Relaxed crystal structures

BaGa2O4 (P21), relaxed in r2SCAN:
{"group": "P2_1", "cell": {"a": 8.875, "b": 9.275, "c": 5.394, "beta": 92.28}, "sites": [["Ba", "2a", 0.5, 0.0038, 0.2434], ["Ba", "2a", 0.0287, 1, 0.2011], ["Ga", "2a", 0.1924, 0.8329, 0.7144], ["Ga", "2a", 0.7997, 0.8393, 0.7387], ["Ga", "2a", 0.706, 0.6688, 0.2337], ["Ga", "2a", 0.682, 0.1727, 0.7959], ["O", "2a", 0.2649, 0.1726, 0.4253], ["O", "2a", 0.7367, 0.3232, 0.5994], ["O", "2a", 0.3269, 0.4908, 0.3377], ["O", "2a", 0.2725, 0.9854, 0.8945], ["O", "2a", 0.172, 0.2955, 0.9267], ["O", "2a", 0.2156, 0.6657, 0.8973], ["O", "2a", 0.4867, 0.2218, 0.8758], ["O", "2a", 0.9933, 0.8914, 0.661]]}

LiBaMgGaS4 (I-4), relaxed in r2SCAN:
{"group": "I-4", "cell": {"a": 6.678, "c": 8.263}, "sites": [["Ba", "2a", 0, 0, 0], ["Ga", "2b", 0, 0, 0.5], ["Mg", "2c", 0, 0.5, 0.25], ["Li", "2d", 0, 0.5, 0.75], ["S", "8g", 0.1924, 0.2029, 0.3417]]}

NaBaMgGaS4 (I-4), relaxed in r2SCAN:
{"group": "I-4", "cell": {"a": 6.877, "c": 8.167}, "sites": [["Ba", "2a", 0, 0, 0], ["Ga", "2b", 0, 0, 0.5], ["Mg", "2c", 0, 0.5, 0.25], ["Na", "2d", 0, 0.5, 0.75], ["S", "8g", 0.1783, 0.2131, 0.347]]}

KBaMgGaS4 (I-4), relaxed in r2SCAN:
{"group": "I-4", "cell": {"a": 7.131, "c": 8.055}, "sites": [["Ba", "2a", 0, 0, 0], ["Ga", "2b", 0, 0, 0.5], ["Mg", "2c", 0, 0.5, 0.25], ["K", "2d", 0, 0.5, 0.75], ["S", "8g", 0.1607, 0.2241, 0.3545]]}

NaBaMgGaSe4 (I-4), relaxed in r2SCAN:
{"group": "I-4", "cell": {"a": 7.216, "c": 8.438}, "sites": [["Ba", "2a", 0, 0, 0], ["Ga", "2b", 0, 0, 0.5], ["Mg", "2c", 0, 0.5, 0.25], ["Na", "2d", 0, 0.5, 0.75], ["Se", "8g", 0.1818, 0.213, 0.3444]]}

KNaBa2Mg2Ga2Se8 (P-4), relaxed in r2SCAN:
{"group": "P-4", "cell": {"a": 7.356, "c": 8.381}, "sites": [["Na", "1a", 0, 0, 0], ["K", "1d", 0.5, 0.5, 0.5], ["Mg", "1b", 0, 0, 0.5], ["Mg", "1c", 0.5, 0.5, 0], ["Ba", "2g", 0, 0.5, 0.25], ["Ga", "2g", 0, 0.5, 0.7564], ["Se", "4h", 0.1673, 0.7216, 0.604], ["Se", "4h", 0.678, 0.216, 0.0916]]}

KBaMgGaSe4 (I-4), relaxed in r2SCAN:
{"group": "I-4", "cell": {"a": 7.486, "c": 8.298}, "sites": [["Ba", "2a", 0, 0, 0], ["Ga", "2b", 0, 0, 0.5], ["Mg", "2c", 0, 0.5, 0.25], ["K", "2d", 0, 0.5, 0.75], ["Se", "8g", 0.1646, 0.2232, 0.3507]]}

NaBaCdGaS4 (I-4), relaxed in r2SCAN:
{"group": "I-4", "cell": {"a": 6.968, "c": 8.133}, "sites": [["Ba", "2a", 0, 0, 0], ["Ga", "2b", 0, 0, 0.5], ["Cd", "2c", 0, 0.5, 0.25], ["Na", "2d", 0, 0.5, 0.75], ["S", "8g", 0.1843, 0.2047, 0.3485]]}

NaBaCaGaS4 (I-4), relaxed in r2SCAN:
{"group": "I-4", "cell": {"a": 7.131, "c": 8.04}, "sites": [["Ba", "2a", 0, 0, 0], ["Ga", "2b", 0, 0, 0.5], ["Ca", "2c", 0, 0.5, 0.25], ["Na", "2d", 0, 0.5, 0.75], ["S", "8g", 0.1915, 0.1922, 0.3476]]}

KNa3Ba4Mg4Ga4Se16 (I-4), relaxed in r2SCAN:
{"group": "I-4", "cell": {"a": 10.302, "c": 16.824}, "sites": [["K", "2a", 0, 0, 0], ["Na", "2b", 0, 0, 0.5], ["Na", "2c", 0, 0.5, 0.25], ["Na", "2d", 0, 0.5, 0.75], ["Mg", "4e", 0, 0, 0.2473], ["Mg", "4f", 0, 0.5, -0.0028], ["Ba", "8g", 0.2514, 0.2535, 0.125], ["Ga", "8g", 0.246, 0.2482, 0.3732], ["Se", "8g", 0.9461, 0.2785, 0.052], ["Se", "8g", 0.946, 0.2645, 0.5477], ["Se", "8g", 0.9475, 0.7682, 0.2933], ["Se", "8g", 0.9471, 0.7662, 0.7997]]}

KNa3Ba4Mg4Ga4Se16 (C2), relaxed in r2SCAN:
{"group": "I2", "cell": {"a": 10.37, "b": 16.83, "c": 10.22, "beta": 89.86}, "sites": [["K", "2a", 0, 0.0257, 0], ["Na", "2a", 0, 0.5071, 0], ["Na", "2b", 0, 0.7492, 0.5], ["Na", "2b", 0, 0.2478, 0.5], ["Mg", "2a", 0, 0.254, 0], ["Mg", "2a", 0, 0.757, 0], ["Mg", "2b", 0, 0.4956, 0.5], ["Mg", "2b", 0, 0.0013, 0.5], ["Ba", "4c", 0.2553, 0.1261, 0.2519], ["Ba", "4c", 0.75, 0.8766, 0.251], ["Ga", "4c", 0.2492, 0.3742, 0.2467], ["Ga", "4c", 0.7541, 0.6275, 0.2483], ["Se", "4c", 0.2823, 0.0517, 0.946], ["Se", "4c", 0.054, 0.9495, 0.2726], ["Se", "4c", 0.2664, 0.5477, 0.9463], ["Se", "4c", 0.0543, 0.4519, 0.2627], ["Se", "4c", 0.7663, 0.2942, 0.9483], ["Se", "4c", 0.0533, 0.707, 0.7692], ["Se", "4c", 0.7642, 0.798, 0.9466], ["Se", "4c", 0.0525, 0.1995, 0.7689]]}

NaBaMgGaSe2S2 (P-4), relaxed in r2SCAN:
{"group": "P-4", "cell": {"a": 7.039, "c": 8.36}, "sites": [["Na", "1a", 0, 0, 0], ["Na", "1d", 0.5, 0.5, 0.5], ["Mg", "1b", 0, 0, 0.5], ["Mg", "1c", 0.5, 0.5, 0], ["Ba", "2g", 0, 0.5, 0.2375], ["Ga", "2g", 0, 0.5, 0.7651], ["Se", "4h", 0.1836, 0.7136, 0.604], ["S", "4h", 0.6757, 0.2125, 0.0886]]}

Na4Ba4CaCd3Ga4Se16 (I-4), relaxed in r2SCAN:
{"group": "I-4", "cell": {"a": 10.381, "c": 16.746}, "sites": [["Ca", "2a", 0, 0, 0], ["Cd", "2b", 0, 0, 0.5], ["Cd", "2c", 0, 0.5, 0.25], ["Cd", "2d", 0, 0.5, 0.75], ["Na", "4e", 0, 0, 0.2587], ["Na", "4f", 0, 0.5, -0.0141], ["Ga", "8g", 0.2482, 0.2536, 0.1256], ["Ba", "8g", 0.2437, 0.2506, 0.3753], ["Se", "8g", 0.0561, 0.2529, 0.0459], ["Se", "8g", 0.0542, 0.2366, 0.5503], ["Se", "8g", 0.0552, 0.7409, 0.2931], ["Se", "8g", 0.0529, 0.7412, 0.8004]]}

NaSrMgGaSe4 (I-4), relaxed in r2SCAN:
{"group": "I-4", "cell": {"a": 7.127, "c": 8.24}, "sites": [["Sr", "2a", 0, 0, 0], ["Ga", "2b", 0, 0, 0.5], ["Mg", "2c", 0, 0.5, 0.25], ["Na", "2d", 0, 0.5, 0.75], ["Se", "8g", 0.188, 0.2152, 0.3443]]}

NaBaMgGaSe4 (I-4), relaxed in PBEsol:
{"group": "I-4", "cell": {"a": 7.211, "c": 8.192}, "sites": [["Ba", "2a", 0, 0, 0], ["Ga", "2b", 0, 0, 0.5], ["Mg", "2c", 0, 0.5, 0.25], ["Na", "2d", 0, 0.5, 0.75], ["Se", "8g", 0.184, 0.2129, 0.3417]]}

Na5Ba4SrMg5Ga5Se20 (I-4), relaxed in r2SCAN:
{"group": "I-4", "cell": {"a": 16.09, "c": 8.4}, "sites": [["Sr", "2a", 0, 0, 0], ["Ba", "8g", 0.4019, 0.7985, -0.0001], ["Ga", "2b", 0, 0, 0.5], ["Ga", "8g", 0.4005, 0.7996, 0.4993], ["Mg", "2d", 0, 0.5, 0.75], ["Mg", "8g", 0.1011, 0.1989, 0.2498], ["Na", "2c", 0, 0.5, 0.25], ["Na", "8g", 0.1005, 0.1994, 0.7653], ["Se", "8g", 0.1147, 0.0463, 0.3386], ["Se", "8g", 0.5161, 0.8494, 0.3446], ["Se", "8g", 0.716, 0.2478, 0.3442], ["Se", "8g", 0.9141, 0.6485, 0.3412], ["Se", "8g", 0.3185, 0.4515, 0.3521]]}

Na5Ba4SrMg5Ga5Se20 (P1), relaxed in r2SCAN:
{"group": "P1", "cell": {"a": 12.061, "b": 12.238, "c": 8.568, "alpha": 69.35, "beta": 69.1, "gamma": 81.35}, "sites": [["Sr", "1a", 0.2844, 0.101, 0.6387], ["Na", "1a", -0.0227, -0.0119, 0.0609], ["Na", "1a", 0.5011, 0.5003, 0.7536], ["Na", "1a", 0.701, 0.9042, 0.9574], ["Na", "1a", 0.0958, 0.7072, 0.3513], ["Na", "1a", 0.9107, 0.2887, 0.1409], ["Ba", "1a", 0.2027, 0.4091, 0.1959], ["Ba", "1a", 0.7994, 0.6004, 0.7944], ["Ba", "1a", 0.3952, 0.7951, 0.4133], ["Ba", "1a", 0.6131, 0.2073, 0.5968], ["Ga", "1a", -0.0004, -0.0034, 0.4968], ["Ga", "1a", 0.2026, 0.4017, 0.696], ["Ga", "1a", 0.7997, 0.6002, 0.3011], ["Ga", "1a", 0.3937, 0.7994, 0.9013], ["Ga", "1a", 0.603, 0.2016, 0.0972], ["Mg", "1a", 0.5083, 0.5064, 0.2386], ["Mg", "1a", 0.3, 0.1011, 0.0696], ["Mg", "1a", 0.6961, 0.9015, 0.4521], ["Mg", "1a", 0.0867, 0.6951, 0.8579], ["Mg", "1a", 0.9063, 0.2963, 0.6557], ["Se", "1a", 0.1691, 0.932, 0.2959], ["Se", "1a", 0.8331, 0.0649, 0.392], ["Se", "1a", 0.9276, 0.8317, 0.7556], ["Se", "1a", 0.0701, 0.1708, 0.5036], ["Se", "1a", 0.3746, 0.3445, 0.4832], ["Se", "1a", 0.6352, 0.6707, 0.1911], ["Se", "1a", 0.334, 0.6403, 0.1733], ["Se", "1a", 0.6719, 0.3633, 0.1346], ["Se", "1a", 0.9602, 0.5262, 0.0966], ["Se", "1a", 0.0387, 0.4678, 0.5862], ["Se", "1a", 0.5251, 0.0396, 0.368], ["Se", "1a", 0.4599, 0.9754, 0.9083], ["Se", "1a", 0.5597, 0.7343, 0.6936], ["Se", "1a", 0.4368, 0.2692, 0.9895], ["Se", "1a", 0.7367, 0.4378, 0.5719], ["Se", "1a", 0.2631, 0.5603, 0.748], ["Se", "1a", 0.772, 0.1311, 0.9], ["Se", "1a", 0.2187, 0.8545, 0.814], ["Se", "1a", 0.1412, 0.2209, 0.9368], ["Se", "1a", 0.8632, 0.7643, 0.3353]]}
